Relaxed structures: Sr2CaNBi

Superlattices of Sr2CaNBi and Sr2CdNBi were built with (001) interfaces. Each has n planes of Ca and then n of Cd, and n was varied. Each stands free: its atoms and lattice relaxed, so the two kinds of layer share one in-plane lattice. The two pure crystals are given unstrained, in the same structure.

Sr2CaNBi (P4/mmm), relaxed in r2SCAN (VASP):
{"group": "P4/mmm", "cell": {"a": 5.227, "c": 4.931}, "sites": [["Bi", "1d", 0.5, 0.5, 0.5], ["Ca", "1b", 0, 0, 0.5], ["N", "1a", 0, 0, 0], ["Sr", "2f", 0, 0.5, 0]]}

Sr4CaCdN2Bi2 (P4/mmm), 1 + 1 superlattice, relaxed in PBEsol (GPAW):
{"group": "P4/mmm", "cell": {"a": 5.257, "c": 9.198}, "sites": [["Bi", "1c", 0.5, 0.5, 0], ["Bi", "1d", 0.5, 0.5, 0.5], ["Ca", "1b", 0, 0, 0.5], ["Cd", "1a", 0, 0, 0], ["N", "2g", 0, 0, 0.2416], ["Sr", "4i", 0, 0.5, 0.2346]]}

Sr4CaCdN2Bi2 (P4/mmm), 2 + 2 superlattice, relaxed in r2SCAN (VASP):
{"group": "P4/mmm", "cell": {"a": 5.289, "c": 18.785}, "sites": [["Bi", "2h", 0.5, 0.5, 0.1202], ["Bi", "2h", 0.5, 0.5, 0.3703], ["Ca", "2g", 0, 0, 0.3701], ["Cd", "2g", 0, 0, 0.121], ["N", "1a", 0, 0, 0], ["N", "1b", 0, 0, 0.5], ["N", "2g", 0, 0, 0.2419], ["Sr", "2e", 0, 0.5, 0.5], ["Sr", "2f", 0, 0.5, 0], ["Sr", "4i", 0, 0.5, 0.2373]]}

Sr4CaCdN2Bi2 (P4/mmm), 2 + 2 superlattice, relaxed in PBEsol (GPAW):
{"group": "P4/mmm", "cell": {"a": 5.24, "c": 18.547}, "sites": [["Bi", "2h", 0.5, 0.5, 0.1199], ["Bi", "2h", 0.5, 0.5, 0.3699], ["Ca", "2g", 0, 0, 0.3695], ["Cd", "2g", 0, 0, 0.1205], ["N", "1a", 0, 0, 0], ["N", "1b", 0, 0, 0.5], ["N", "2g", 0, 0, 0.2409], ["Sr", "2e", 0, 0.5, 0.5], ["Sr", "2f", 0, 0.5, 0], ["Sr", "4i", 0, 0.5, 0.2368]]}

Sr2CdNBi (P4/mmm), relaxed in PBEsol (GPAW):
{"group": "P4/mmm", "cell": {"a": 5.276, "c": 4.446}, "sites": [["Bi", "1d", 0.5, 0.5, 0.5], ["Cd", "1b", 0, 0, 0.5], ["N", "1a", 0, 0, 0], ["Sr", "2f", 0, 0.5, 0]]}
